Relaxed structures: bilayer Sb2AsS2

The layers stand free in vacuum.

One layer alone (2 As, 4 S and 4 Sb atoms), relaxed in r2SCAN+rVV10:
10
Lattice="3.9292 0 0 -1.9646 11.5251 0 0 0 22.68" pbc="T T F"
Sb 0 3.836 12.656
S 1.965 0.891 12.852
As 1.965 5.658 12.856
Sb 1.965 10.432 12.865
S 0 8.571 13.124
S 0 3.064 14.99
Sb 1.965 1.203 15.25
As 1.965 5.978 15.262
S 1.965 10.744 15.262
Sb 0 7.802 15.459
